Relaxed structures from a DFT study of these cases:
- HfCl4 adsorbed on a full inhibitor layer of HCOOH (bound by HCOOH + NH2* → CHO2* + NH3; 4.3 per nm²) on amorphous Si3N4 with 4.3 NH2 and 4.3 NH per nm²
- the reaction N-H* + HfCl4 → N-HfCl3* + HCl at a full inhibitor layer of HCOOH (bound by HCOOH + NH2* → CHO2* + NH3; 4.3 per nm²) on amorphous Si3N4 with 4.3 NH2 and 4.3 NH per nm²
- the reaction [CHO2]* + HfCl4 → Cl* + [CHO2]HfCl3 at a full inhibitor layer of HCOOH (bound by HCOOH + NH2* → CHO2* + NH3; 4.3 per nm²) on amorphous Si3N4 with 4.3 NH2 and 4.3 NH per nm²
- HfCl4 adsorbed on a full inhibitor layer of HCOOH (bound by HCOOH + NH2* → CHO2* + NH3; 4.3 per nm²), less one molecule per cell, on amorphous Si3N4 with 4.3 NH2 and 4.3 NH per nm²
- the reaction [CHO2]* + HfCl4 → Cl* + [CHO2]HfCl3 at a full inhibitor layer of HCOOH (bound by HCOOH + NH2* → CHO2* + NH3; 4.3 per nm²), less one molecule per cell, on amorphous Si3N4 with 4.3 NH2 and 4.3 NH per nm²
- the reaction N-H* + HfCl4 → N-HfCl3* + HCl at a full inhibitor layer of HCOOH (bound by HCOOH + NH2* → CHO2* + NH3; 4.3 per nm²), less one molecule per cell, on amorphous Si3N4 with 4.3 NH2 and 4.3 NH per nm²

They can include metastable forms and reference structures, such as a clean host or a free molecule. Learned potentials proposed many of the starting structures, and made any amorphous part.

A slab (C5Cl4H23HfN41O10Si31), relaxed in r2SCAN+rVV10 with the first 39 atoms held:
115
Lattice="10.7284 0 0 0.5929 10.8538 0 0 0 25" pbc="T T F"
H 2.188 4.547 6
H 5.754 2.33 6.18
H 10.494 4.261 6.169
H 3.997 7.335 6.398
H 6.981 8.052 6.418
H 3.483 2.948 6.589
H 6.258 10.457 6.727
H 5.228 4.859 6.786
Si 1.007 4.577 6.898
H 1.956 8.568 7.009
H 10.335 1.802 7.179
N 3.734 6.919 7.282
Si 5.192 1.868 7.478
N 3.711 2.662 7.536
N 8.811 6.255 7.483
H 2.967 10.382 7.474
N 5.474 0.144 7.553
H 8.732 0.884 7.606
H 11.187 8.916 7.608
N 0.959 6.191 7.706
Si 7.428 7.49 7.714
N 8.138 0.096 7.828
Si 4.791 5.75 7.882
Si 2.231 7.385 7.867
N 10.335 8.554 8.019
N 1.193 3.546 8.275
Si 10.277 6.88 8.401
N 3.258 10.443 8.433
Si 10.619 2.415 8.501
N 6.178 6.616 8.522
Si 6.697 0.455 8.707
N 6.376 2.136 8.839
Si 2.889 3.427 8.774
Si 9.291 9.658 8.783
Si 8.696 4.95 8.914
N 7.897 8.588 8.904
N 9.094 3.269 8.985
N 3.942 4.813 9.137
N 2.371 7.853 9.543
Si 2.26 0.794 9.62
N 0.537 1.147 9.587
Si 3.481 9.264 9.64
Si 7.494 3.033 9.831
N 9.794 5.958 9.787
N 7.271 4.741 9.884
N 3.094 2.256 9.982
N 4.977 8.647 10.036
Si 6.639 8.914 10.04
Si 6.419 6.198 10.216
N 7.111 10.528 10.34
N 9.655 10.508 10.323
Si 3.937 5.085 10.827
N 3.397 10.558 10.821
Si 10.519 0.269 10.924
Si 1.967 7.058 11.09
N 7.04 7.582 11.086
N 5.003 6.292 11.236
N 2.302 5.333 11.258
N 7.788 2.463 11.449
Si 10.019 5.748 11.454
Si 8.423 10.317 11.514
Si 3.683 2.45 11.595
N 4.676 3.789 11.614
Si 4.698 7.941 11.646
N 11.107 7.054 11.711
N 0.929 9.706 11.713
N 10.517 4.112 11.816
N 3.02 7.985 12.142
N 4.744 1.252 12.185
N 10.479 1.371 12.31
Si 9.424 2.773 12.268
Si 1.449 4.237 12.317
Si 4.364 10.703 12.276
Si 10.606 8.538 12.413
N 8.94 8.836 12.353
Si 6.452 1.727 12.504
N 2.222 2.697 12.518
N 8.724 6.017 12.531
Si 7.906 7.484 12.532
H 4.935 4.091 12.552
N 5.25 9.275 12.627
N 7.383 0.367 12.887
Si 2.138 9.326 12.887
Si 1.306 1.406 13.181
H 8.594 5.391 13.323
N 2.907 10.83 13.328
H 5.544 9.15 13.589
O 6.306 2.815 13.76
O 9.067 3.203 13.824
O 1.4 4.942 13.849
H 7.931 10.705 13.76
O 6.983 7.595 13.915
N 0.875 8.557 13.903
H 1.148 7.594 14.109
O 3.625 4.917 14.216
C 2.499 5.125 14.596
H 8.801 1.391 14.765
O 1.01 1.989 14.763
O 7.021 5.516 14.813
C 5.729 2.461 14.936
C 8.878 2.474 14.95
C 6.714 6.669 14.873
O 5.362 1.345 15.184
O 0.431 0.037 15.598
H 5.668 3.327 15.602
H 2.239 5.502 15.592
H 6.163 7.135 15.7
Cl 9.006 9.704 15.698
C 0.715 1.212 15.765
O 8.821 2.979 16.028
Cl 2.887 8.409 16.095
Hf 0.487 8.865 16.227
Cl 10.486 6.619 16.273
H 0.73 1.692 16.746
Cl 0.52 9.475 18.478

A slab (C5Cl4H23HfN41O10Si31), relaxed in r2SCAN+rVV10 with the first 39 atoms held:
115
Lattice="10.7284 0 0 0.5929 10.8538 0 0 0 25" pbc="T T F"
H 2.188 4.547 6
H 5.754 2.33 6.18
H 10.494 4.261 6.169
H 3.997 7.335 6.398
H 6.981 8.052 6.418
H 3.483 2.948 6.589
H 6.258 10.457 6.727
H 5.228 4.859 6.786
Si 1.007 4.577 6.898
H 1.956 8.568 7.009
H 10.335 1.802 7.179
N 3.734 6.919 7.282
Si 5.192 1.868 7.478
N 3.711 2.662 7.536
N 8.811 6.255 7.483
H 2.967 10.382 7.474
N 5.474 0.144 7.553
H 8.732 0.884 7.606
H 11.187 8.916 7.608
N 0.959 6.191 7.706
Si 7.428 7.49 7.714
N 8.138 0.096 7.828
Si 4.791 5.75 7.882
Si 2.231 7.385 7.867
N 10.335 8.554 8.019
N 1.193 3.546 8.275
Si 10.277 6.88 8.401
N 3.258 10.443 8.433
Si 10.619 2.415 8.501
N 6.178 6.616 8.522
Si 6.697 0.455 8.707
N 6.376 2.136 8.839
Si 2.889 3.427 8.774
Si 9.291 9.658 8.783
Si 8.696 4.95 8.914
N 7.897 8.588 8.904
N 9.094 3.269 8.985
N 3.942 4.813 9.137
N 2.371 7.853 9.543
Si 2.266 0.795 9.614
N 0.543 1.142 9.571
Si 3.487 9.261 9.635
Si 7.498 3.035 9.817
N 9.801 5.956 9.79
N 7.268 4.738 9.879
N 3.084 2.264 9.994
N 4.982 8.638 10.03
Si 6.641 8.911 10.044
Si 6.418 6.197 10.217
N 7.101 10.531 10.346
N 9.64 10.535 10.315
Si 3.922 5.099 10.824
N 3.43 10.566 10.802
Si 10.53 0.248 10.897
Si 1.948 7.081 11.114
N 7.056 7.574 11.079
N 5.003 6.294 11.235
N 2.291 5.347 11.278
N 7.792 2.456 11.432
Si 10.017 5.757 11.458
Si 8.423 10.338 11.515
Si 3.664 2.458 11.611
N 4.655 3.8 11.618
Si 4.686 7.943 11.645
N 0.958 9.665 11.61
N 10.51 4.116 11.847
N 11.092 7.059 11.766
N 4.747 1.271 12.208
N 3.023 7.994 12.155
N 10.489 1.354 12.281
Si 9.436 2.752 12.26
Si 1.444 4.246 12.338
Si 4.384 10.697 12.258
N 8.94 8.87 12.36
Si 6.45 1.75 12.457
N 8.678 5.991 12.498
Si 7.923 7.501 12.517
Si 10.619 8.578 12.459
N 2.216 2.706 12.556
H 4.885 4.127 12.553
N 5.282 9.271 12.611
N 7.386 0.41 12.905
Si 2.125 9.357 12.863
Si 1.304 1.38 13.173
N 2.93 10.836 13.283
H 8.743 5.471 13.366
H 5.41 9.137 13.614
O 6.303 2.928 13.684
H 7.766 10.691 13.714
O 9.025 3.128 13.821
O 1.389 4.921 13.895
O 6.999 7.542 13.925
N 0.841 8.84 13.886
O 3.622 4.979 14.202
C 2.498 5.157 14.601
H 0.86 8.261 14.712
H 9.071 1.321 14.803
O 0.807 1.718 14.764
C 8.82 2.38 14.933
C 5.809 2.713 14.874
C 7.664 7.536 15.101
O 8.864 7.489 15.176
O 5.527 1.586 15.269
H 5.656 3.609 15.477
H 2.26 5.536 15.604
O 2.803 1.512 15.725
C 1.591 1.61 15.813
O 8.388 2.866 15.934
Cl 4.945 9.672 15.853
H 6.976 7.582 15.952
H 1.059 1.617 16.77
Hf 4.481 0.904 17.152
Cl 4.412 3.24 17.675
Cl 6.512 0.381 18.163
Cl 2.846 0.251 18.693

A slab (C5H23N41O10Si31), relaxed in r2SCAN+rVV10 with the first 39 atoms held:
110
Lattice="10.7284 0 0 0.5929 10.8538 0 0 0 25" pbc="T T F"
H 2.188 4.547 6
H 5.754 2.33 6.18
H 10.494 4.261 6.169
H 3.997 7.335 6.398
H 6.981 8.052 6.418
H 3.483 2.948 6.589
H 6.258 10.457 6.727
H 5.228 4.859 6.786
Si 1.007 4.577 6.898
H 1.956 8.568 7.009
H 10.335 1.802 7.179
N 3.734 6.919 7.282
Si 5.192 1.868 7.478
N 3.711 2.662 7.536
N 8.811 6.255 7.483
H 2.967 10.382 7.474
N 5.474 0.144 7.553
H 8.732 0.884 7.606
H 11.187 8.916 7.608
N 0.959 6.191 7.706
Si 7.428 7.49 7.714
N 8.138 0.096 7.828
Si 4.791 5.75 7.882
Si 2.231 7.385 7.867
N 10.335 8.554 8.019
N 1.193 3.546 8.275
Si 10.277 6.88 8.401
N 3.258 10.443 8.433
Si 10.619 2.415 8.501
N 6.178 6.616 8.522
Si 6.697 0.455 8.707
N 6.376 2.136 8.839
Si 2.889 3.427 8.774
Si 9.291 9.658 8.783
Si 8.696 4.95 8.914
N 7.897 8.588 8.904
N 9.094 3.269 8.985
N 3.942 4.813 9.137
N 2.371 7.853 9.543
Si 2.266 0.797 9.614
N 0.544 1.146 9.57
Si 3.48 9.263 9.64
Si 7.492 3.035 9.827
N 9.799 5.959 9.789
N 7.268 4.741 9.879
N 3.092 2.262 9.988
N 4.978 8.646 10.038
Si 6.638 8.914 10.038
Si 6.415 6.197 10.215
N 7.107 10.528 10.338
N 9.647 10.531 10.308
Si 3.925 5.093 10.829
N 3.415 10.565 10.811
Si 10.529 0.259 10.899
Si 1.953 7.077 11.109
N 7.045 7.579 11.083
N 5 6.295 11.232
N 2.291 5.343 11.268
N 7.777 2.473 11.451
Si 10.023 5.754 11.454
Si 8.43 10.331 11.502
Si 3.672 2.454 11.606
N 4.658 3.8 11.632
Si 4.687 7.941 11.644
N 0.959 9.677 11.615
N 10.509 4.113 11.834
N 11.098 7.058 11.758
N 4.75 1.258 12.181
N 3.021 7.998 12.151
N 10.481 1.358 12.279
Si 9.428 2.754 12.261
Si 1.444 4.236 12.322
N 8.949 8.86 12.348
Si 4.375 10.705 12.261
Si 10.628 8.575 12.447
Si 6.45 1.74 12.493
N 2.215 2.7 12.535
N 8.687 5.993 12.497
Si 7.934 7.499 12.502
H 4.895 4.11 12.572
N 5.27 9.274 12.622
N 7.402 0.392 12.882
Si 2.126 9.366 12.862
Si 1.296 1.397 13.197
H 8.721 5.443 13.348
N 2.935 10.84 13.315
H 5.483 9.13 13.601
H 7.806 10.694 13.707
O 6.24 2.779 13.803
O 9.022 3.167 13.819
O 1.377 4.912 13.877
O 7.015 7.548 13.925
N 0.844 8.825 13.882
O 3.603 5.192 14.147
C 2.473 5.255 14.559
O 0.75 1.777 14.729
H 0.871 8.208 14.679
H 8.924 1.357 14.777
C 5.74 2.262 14.948
C 8.857 2.438 14.944
C 7.658 7.488 15.105
O 5.634 1.083 15.157
O 8.852 7.445 15.223
H 5.455 3.054 15.646
H 2.208 5.615 15.562
O 2.664 2.491 15.695
C 1.496 2.229 15.752
H 6.947 7.485 15.94
O 8.644 2.957 15.999
H 0.872 2.335 16.649

A slab (C5H23N41O10Si31), relaxed in r2SCAN+rVV10 with the first 39 atoms held:
110
Lattice="10.7284 0 0 0.5929 10.8538 0 0 0 25" pbc="T T F"
H 2.188 4.547 6
H 5.754 2.33 6.18
H 10.494 4.261 6.169
H 3.997 7.335 6.398
H 6.981 8.052 6.418
H 3.483 2.948 6.589
H 6.258 10.457 6.727
H 5.228 4.859 6.786
Si 1.007 4.577 6.898
H 1.956 8.568 7.009
H 10.335 1.802 7.179
N 3.734 6.919 7.282
Si 5.192 1.868 7.478
N 3.711 2.662 7.536
N 8.811 6.255 7.483
H 2.967 10.382 7.474
N 5.474 0.144 7.553
H 8.732 0.884 7.606
H 11.187 8.916 7.608
N 0.959 6.191 7.706
Si 7.428 7.49 7.714
N 8.138 0.096 7.828
Si 4.791 5.75 7.882
Si 2.231 7.385 7.867
N 10.335 8.554 8.019
N 1.193 3.546 8.275
Si 10.277 6.88 8.401
N 3.258 10.443 8.433
Si 10.619 2.415 8.501
N 6.178 6.616 8.522
Si 6.697 0.455 8.707
N 6.376 2.136 8.839
Si 2.889 3.427 8.774
Si 9.291 9.658 8.783
Si 8.696 4.95 8.914
N 7.897 8.588 8.904
N 9.094 3.269 8.985
N 3.942 4.813 9.137
N 2.371 7.853 9.543
Si 2.263 0.797 9.615
N 0.54 1.143 9.57
Si 3.479 9.263 9.637
Si 7.494 3.034 9.828
N 9.798 5.959 9.79
N 7.271 4.74 9.886
N 3.09 2.262 9.989
N 4.977 8.643 10.028
Si 6.637 8.915 10.036
Si 6.417 6.198 10.213
N 7.105 10.528 10.341
N 9.645 10.517 10.316
Si 3.927 5.094 10.83
N 3.411 10.563 10.811
Si 10.524 0.259 10.901
Si 1.955 7.074 11.105
N 7.049 7.58 11.077
N 5.005 6.295 11.236
N 2.292 5.342 11.266
N 7.781 2.465 11.45
Si 10.023 5.751 11.459
Si 8.425 10.322 11.51
Si 3.671 2.455 11.609
N 4.659 3.8 11.631
Si 4.688 7.944 11.637
N 0.951 9.678 11.625
N 11.099 7.057 11.747
N 10.508 4.107 11.821
N 3.023 7.999 12.146
N 4.747 1.259 12.186
N 10.481 1.356 12.279
Si 9.428 2.752 12.263
Si 1.44 4.233 12.316
Si 4.371 10.708 12.262
Si 10.627 8.566 12.443
N 8.942 8.849 12.374
Si 6.45 1.736 12.494
N 2.213 2.699 12.535
N 8.723 6.017 12.533
Si 7.92 7.49 12.513
H 4.921 4.106 12.567
N 5.267 9.28 12.608
N 7.394 0.384 12.887
Si 2.126 9.362 12.858
Si 1.293 1.396 13.199
H 8.545 5.363 13.29
N 2.93 10.837 13.316
H 5.573 9.159 13.564
H 7.806 10.692 13.719
O 6.256 2.795 13.78
O 9.046 3.179 13.818
O 1.371 4.905 13.874
O 6.996 7.599 13.917
N 0.85 8.798 13.883
O 3.586 5.268 14.14
C 2.457 5.264 14.56
H 0.933 8.137 14.64
O 0.745 1.771 14.73
O 6.955 5.486 14.743
H 8.814 1.402 14.815
C 6.602 6.627 14.772
C 5.787 2.326 14.956
C 8.904 2.486 14.968
O 5.667 1.156 15.205
H 5.905 7.041 15.514
H 5.551 3.15 15.636
H 2.186 5.572 15.58
C 1.476 2.261 15.747
O 2.64 2.544 15.686
O 8.873 3.029 16.031
H 0.844 2.379 16.637

A slab (C5Cl4H23HfN41O10Si31), relaxed in r2SCAN+rVV10 with the first 39 atoms held:
115
Lattice="10.7284 0 0 0.5929 10.8538 0 0 0 25" pbc="T T F"
H 2.188 4.547 6
H 5.754 2.33 6.18
H 10.494 4.261 6.169
H 3.997 7.335 6.398
H 6.981 8.052 6.418
H 3.483 2.948 6.589
H 6.258 10.457 6.727
H 5.228 4.859 6.786
Si 1.007 4.577 6.898
H 1.956 8.568 7.009
H 10.335 1.802 7.179
N 3.734 6.919 7.282
Si 5.192 1.868 7.478
N 3.711 2.662 7.536
N 8.811 6.255 7.483
H 2.967 10.382 7.474
N 5.474 0.144 7.553
H 8.732 0.884 7.606
H 11.187 8.916 7.608
N 0.959 6.191 7.706
Si 7.428 7.49 7.714
N 8.138 0.096 7.828
Si 4.791 5.75 7.882
Si 2.231 7.385 7.867
N 10.335 8.554 8.019
N 1.193 3.546 8.275
Si 10.277 6.88 8.401
N 3.258 10.443 8.433
Si 10.619 2.415 8.501
N 6.178 6.616 8.522
Si 6.697 0.455 8.707
N 6.376 2.136 8.839
Si 2.889 3.427 8.774
Si 9.291 9.658 8.783
Si 8.696 4.95 8.914
N 7.897 8.588 8.904
N 9.094 3.269 8.985
N 3.942 4.813 9.137
N 2.371 7.853 9.543
Si 2.254 0.792 9.618
N 0.519 1.125 9.567
Si 3.488 9.264 9.642
Si 7.495 3.033 9.829
N 9.799 5.951 9.79
N 7.271 4.739 9.884
N 3.08 2.257 9.98
Si 6.644 8.905 10.048
N 4.986 8.637 10.057
Si 6.433 6.202 10.212
N 7.087 10.532 10.343
N 9.631 10.446 10.363
Si 3.933 5.112 10.833
N 3.419 10.564 10.808
Si 10.526 0.24 10.914
Si 1.94 7.08 11.098
N 7.154 7.57 11.055
N 5.03 6.312 11.245
N 2.288 5.357 11.255
N 7.781 2.448 11.44
Si 10.012 5.734 11.462
Si 8.372 10.397 11.52
Si 3.662 2.46 11.597
N 4.658 3.803 11.615
N 0.977 9.662 11.612
N 11.061 7.075 11.72
Si 4.647 7.949 11.668
N 10.517 4.106 11.836
N 4.739 1.267 12.18
N 2.996 7.99 12.155
N 10.475 1.34 12.28
Si 9.432 2.746 12.283
Si 1.453 4.243 12.332
Si 4.364 10.713 12.27
Si 6.423 1.787 12.508
N 2.208 2.698 12.514
N 8.708 5.97 12.548
Si 10.678 8.563 12.462
H 4.883 4.104 12.564
Si 7.854 7.402 12.561
N 8.907 8.878 12.593
N 5.261 9.274 12.627
N 7.35 0.415 12.912
Si 2.129 9.351 12.913
Si 1.295 1.407 13.208
N 2.922 10.844 13.312
H 8.64 5.359 13.361
H 5.408 9.128 13.622
H 8.868 9.194 13.602
O 6.24 2.862 13.769
O 9.023 3.154 13.819
H 7.749 10.79 13.786
O 1.43 4.92 13.872
O 6.901 7.525 13.901
N 0.833 8.777 13.908
O 3.669 5.154 14.03
C 2.57 5.212 14.526
O 0.745 1.818 14.715
H 8.875 1.382 14.873
O 7.113 5.515 14.93
C 6.663 6.615 14.904
C 5.784 2.377 14.959
C 8.897 2.472 15
O 5.661 1.204 15.176
O 2.69 2.52 15.618
H 2.368 5.516 15.556
H 5.994 7.06 15.65
C 1.517 2.309 15.721
H 5.57 3.191 15.656
Cl 9.075 9.296 15.661
Cl 3.17 8.306 15.757
O 8.806 3.046 16.036
Hf 0.762 8.668 15.955
H 0.903 2.498 16.607
Cl 10.936 6.578 16.84
Cl 1.06 10.515 17.374

A slab (C5Cl3H22HfN41O10Si31), relaxed in r2SCAN+rVV10 with the first 39 atoms held:
113
Lattice="10.7284 0 0 0.5929 10.8538 0 0 0 25" pbc="T T F"
H 2.188 4.547 6
H 5.754 2.33 6.18
H 10.494 4.261 6.169
H 3.997 7.335 6.398
H 6.981 8.052 6.418
H 3.483 2.948 6.589
H 6.258 10.457 6.727
H 5.228 4.859 6.786
Si 1.007 4.577 6.898
H 1.956 8.568 7.009
H 10.335 1.802 7.179
N 3.734 6.919 7.282
Si 5.192 1.868 7.478
N 3.711 2.662 7.536
N 8.811 6.255 7.483
H 2.967 10.382 7.474
N 5.474 0.144 7.553
H 8.732 0.884 7.606
H 11.187 8.916 7.608
N 0.959 6.191 7.706
Si 7.428 7.49 7.714
N 8.138 0.096 7.828
Si 4.791 5.75 7.882
Si 2.231 7.385 7.867
N 10.335 8.554 8.019
N 1.193 3.546 8.275
Si 10.277 6.88 8.401
N 3.258 10.443 8.433
Si 10.619 2.415 8.501
N 6.178 6.616 8.522
Si 6.697 0.455 8.707
N 6.376 2.136 8.839
Si 2.889 3.427 8.774
Si 9.291 9.658 8.783
Si 8.696 4.95 8.914
N 7.897 8.588 8.904
N 9.094 3.269 8.985
N 3.942 4.813 9.137
N 2.371 7.853 9.543
Si 2.264 0.796 9.617
N 0.541 1.144 9.567
Si 3.481 9.262 9.637
Si 7.492 3.034 9.83
N 9.798 5.961 9.79
N 7.27 4.741 9.885
N 3.092 2.26 9.988
N 4.977 8.643 10.033
Si 6.637 8.914 10.039
Si 6.42 6.199 10.216
N 7.103 10.528 10.342
N 9.64 10.52 10.315
Si 3.931 5.089 10.831
N 3.409 10.561 10.815
Si 10.519 0.266 10.892
Si 1.96 7.062 11.097
N 7.05 7.583 11.084
N 5.005 6.294 11.235
N 2.293 5.334 11.259
N 7.777 2.462 11.45
Si 10.022 5.749 11.459
Si 8.422 10.327 11.512
Si 3.671 2.451 11.609
N 4.661 3.794 11.631
Si 4.689 7.941 11.641
N 0.954 9.676 11.596
N 11.104 7.057 11.74
N 10.511 4.106 11.815
N 3.018 7.993 12.141
N 4.743 1.255 12.19
N 10.472 1.352 12.277
Si 9.423 2.757 12.264
Si 1.44 4.228 12.316
Si 4.368 10.705 12.269
Si 10.627 8.566 12.407
N 8.949 8.852 12.377
Si 6.447 1.736 12.501
N 2.209 2.69 12.529
N 8.717 6.013 12.525
Si 7.92 7.489 12.524
H 4.923 4.102 12.567
N 5.258 9.274 12.619
Si 2.127 9.359 12.827
N 7.39 0.381 12.891
Si 1.283 1.397 13.199
H 8.572 5.373 13.3
N 2.912 10.828 13.318
H 5.558 9.153 13.578
H 7.813 10.696 13.73
O 6.255 2.79 13.785
O 9.045 3.207 13.809
O 1.383 4.891 13.869
O 7.023 7.623 13.935
N 0.863 8.745 13.882
O 3.601 5.247 14.108
C 2.48 5.238 14.549
O 0.726 1.761 14.726
O 6.865 5.486 14.679
H 8.78 1.439 14.82
C 6.61 6.647 14.785
C 5.775 2.317 14.959
C 8.863 2.523 14.964
O 5.639 1.146 15.194
H 5.549 3.14 15.645
H 2.227 5.53 15.577
H 6.005 7.086 15.59
O 2.614 2.533 15.695
C 1.454 2.241 15.756
Hf 0.551 8.507 15.806
O 8.798 3.078 16.018
Cl 9.963 6.608 16.001
H 0.82 2.338 16.647
Cl 10.106 10.345 16.621
Cl 2.66 8.3 16.762

A slab (C5H23N41O10Si31), relaxed in r2SCAN+rVV10 with the first 39 atoms held:
110
Lattice="10.7284 0 0 0.5929 10.8538 0 0 0 25" pbc="T T F"
H 2.188 4.547 6
H 5.754 2.33 6.18
H 10.494 4.261 6.169
H 3.997 7.335 6.398
H 6.981 8.052 6.418
H 3.483 2.948 6.589
H 6.258 10.457 6.727
H 5.228 4.859 6.786
Si 1.007 4.577 6.898
H 1.956 8.568 7.009
H 10.335 1.802 7.179
N 3.734 6.919 7.282
Si 5.192 1.868 7.478
N 3.711 2.662 7.536
N 8.811 6.255 7.483
H 2.967 10.382 7.474
N 5.474 0.144 7.553
H 8.732 0.884 7.606
H 11.187 8.916 7.608
N 0.959 6.191 7.706
Si 7.428 7.49 7.714
N 8.138 0.096 7.828
Si 4.791 5.75 7.882
Si 2.231 7.385 7.867
N 10.335 8.554 8.019
N 1.193 3.546 8.275
Si 10.277 6.88 8.401
N 3.258 10.443 8.433
Si 10.619 2.415 8.501
N 6.178 6.616 8.522
Si 6.697 0.455 8.707
N 6.376 2.136 8.839
Si 2.889 3.427 8.774
Si 9.291 9.658 8.783
Si 8.696 4.95 8.914
N 7.897 8.588 8.904
N 9.094 3.269 8.985
N 3.942 4.813 9.137
N 2.371 7.853 9.543
Si 2.269 0.799 9.612
N 0.549 1.142 9.555
Si 3.476 9.263 9.638
Si 7.493 3.037 9.83
N 9.81 5.947 9.789
N 7.268 4.742 9.879
N 3.087 2.267 9.995
N 4.975 8.648 10.026
Si 6.632 8.925 10.031
Si 6.414 6.199 10.217
N 7.105 10.536 10.336
N 9.646 10.543 10.3
Si 3.921 5.089 10.827
N 3.42 10.568 10.809
Si 10.535 0.256 10.883
Si 1.956 7.072 11.111
N 7.013 7.599 11.089
N 4.996 6.29 11.228
N 2.288 5.335 11.282
N 7.778 2.48 11.464
Si 10.011 5.759 11.463
Si 8.431 10.338 11.496
Si 3.666 2.458 11.615
N 4.657 3.8 11.633
Si 4.703 7.941 11.635
N 0.965 9.671 11.597
N 11.101 7.054 11.759
N 10.488 4.118 11.898
N 3.032 7.992 12.146
N 4.746 1.265 12.195
N 10.496 1.354 12.25
Si 9.424 2.738 12.279
N 8.957 8.868 12.318
Si 4.377 10.706 12.262
Si 1.439 4.24 12.351
Si 10.63 8.576 12.433
Si 6.449 1.735 12.498
N 8.669 6.015 12.472
Si 7.934 7.518 12.492
N 2.218 2.706 12.561
H 4.904 4.115 12.569
N 5.27 9.277 12.617
Si 2.134 9.36 12.841
N 7.383 0.378 12.878
Si 1.291 1.393 13.195
N 2.933 10.834 13.31
H 8.69 5.505 13.364
H 5.509 9.134 13.59
H 7.895 10.717 13.743
O 6.256 2.814 13.784
O 9.029 2.771 13.901
O 1.364 4.938 13.894
O 7.045 7.571 13.933
N 0.849 8.831 13.869
O 3.581 4.97 14.307
C 2.438 5.154 14.646
O 0.861 1.851 14.733
H 0.873 8.194 14.651
C 5.734 2.374 14.942
C 8.748 3.542 14.941
O 8.563 4.732 14.917
C 7.729 7.624 15.093
O 5.544 1.217 15.205
O 8.922 7.733 15.17
H 10.706 0.067 15.274
C 0.141 1.107 15.601
H 5.514 3.215 15.612
H 2.151 5.53 15.639
H 8.703 2.95 15.861
H 7.051 7.564 15.953
O 10.457 1.563 16.627

A slab (C5Cl4H23HfN41O10Si31), relaxed in r2SCAN+rVV10 with the first 39 atoms held:
115
Lattice="10.7284 0 0 0.5929 10.8538 0 0 0 25" pbc="T T F"
H 2.188 4.547 6
H 5.754 2.33 6.18
H 10.494 4.261 6.169
H 3.997 7.335 6.398
H 6.981 8.052 6.418
H 3.483 2.948 6.589
H 6.258 10.457 6.727
H 5.228 4.859 6.786
Si 1.007 4.577 6.898
H 1.956 8.568 7.009
H 10.335 1.802 7.179
N 3.734 6.919 7.282
Si 5.192 1.868 7.478
N 3.711 2.662 7.536
N 8.811 6.255 7.483
H 2.967 10.382 7.474
N 5.474 0.144 7.553
H 8.732 0.884 7.606
H 11.187 8.916 7.608
N 0.959 6.191 7.706
Si 7.428 7.49 7.714
N 8.138 0.096 7.828
Si 4.791 5.75 7.882
Si 2.231 7.385 7.867
N 10.335 8.554 8.019
N 1.193 3.546 8.275
Si 10.277 6.88 8.401
N 3.258 10.443 8.433
Si 10.619 2.415 8.501
N 6.178 6.616 8.522
Si 6.697 0.455 8.707
N 6.376 2.136 8.839
Si 2.889 3.427 8.774
Si 9.291 9.658 8.783
Si 8.696 4.95 8.914
N 7.897 8.588 8.904
N 9.094 3.269 8.985
N 3.942 4.813 9.137
N 2.371 7.853 9.543
Si 2.258 0.796 9.615
N 0.538 1.139 9.572
Si 3.478 9.266 9.64
Si 7.49 3.039 9.829
N 9.808 5.948 9.792
N 7.268 4.745 9.877
N 3.093 2.255 9.983
N 4.976 8.656 10.041
Si 6.636 8.922 10.035
Si 6.414 6.199 10.215
N 7.113 10.534 10.341
N 9.662 10.502 10.32
Si 3.927 5.087 10.826
N 3.393 10.562 10.816
Si 10.529 0.265 10.922
Si 1.955 7.061 11.093
N 7.03 7.591 11.081
N 4.997 6.293 11.229
N 2.287 5.334 11.258
N 7.774 2.484 11.454
Si 10.005 5.76 11.467
Si 8.428 10.327 11.513
Si 3.669 2.453 11.602
N 4.666 3.791 11.615
Si 4.692 7.94 11.645
N 11.099 7.063 11.744
N 0.931 9.706 11.739
N 10.493 4.135 11.919
N 3.015 7.978 12.134
N 4.736 1.256 12.201
N 10.487 1.383 12.271
Si 9.411 2.759 12.28
Si 4.355 10.703 12.273
Si 1.453 4.249 12.351
Si 10.602 8.555 12.445
N 8.938 8.86 12.366
Si 6.446 1.739 12.501
N 2.214 2.705 12.525
N 8.679 6.018 12.497
Si 7.907 7.504 12.509
H 4.894 4.096 12.56
N 5.239 9.269 12.641
N 7.374 0.378 12.872
Si 2.161 9.317 12.899
Si 1.286 1.415 13.212
N 2.902 10.835 13.319
H 8.748 5.529 13.401
H 5.331 9.101 13.639
O 6.231 2.835 13.764
H 8.023 10.801 13.782
O 8.947 2.811 13.871
O 1.458 4.988 13.874
O 6.945 7.502 13.896
N 0.887 8.565 13.942
H 1.163 7.595 14.126
O 3.68 4.813 14.23
C 2.573 5.096 14.616
C 5.875 2.404 14.985
C 8.865 3.56 14.957
O 8.804 4.762 14.986
Cl 0.892 1.958 15.144
C 7.557 7.635 15.082
O 8.74 7.814 15.197
O 5.891 1.25 15.326
O 10.157 10.425 15.428
H 5.584 3.246 15.626
H 2.344 5.485 15.614
Cl 3.282 8.455 15.566
H 8.831 2.938 15.861
H 6.845 7.575 15.913
Hf 0.92 9.046 16.197
C 9.408 10.259 16.457
H 8.441 10.776 16.506
Cl 0.559 6.874 16.982
O 9.793 9.51 17.379
Cl 1.899 10.515 17.736
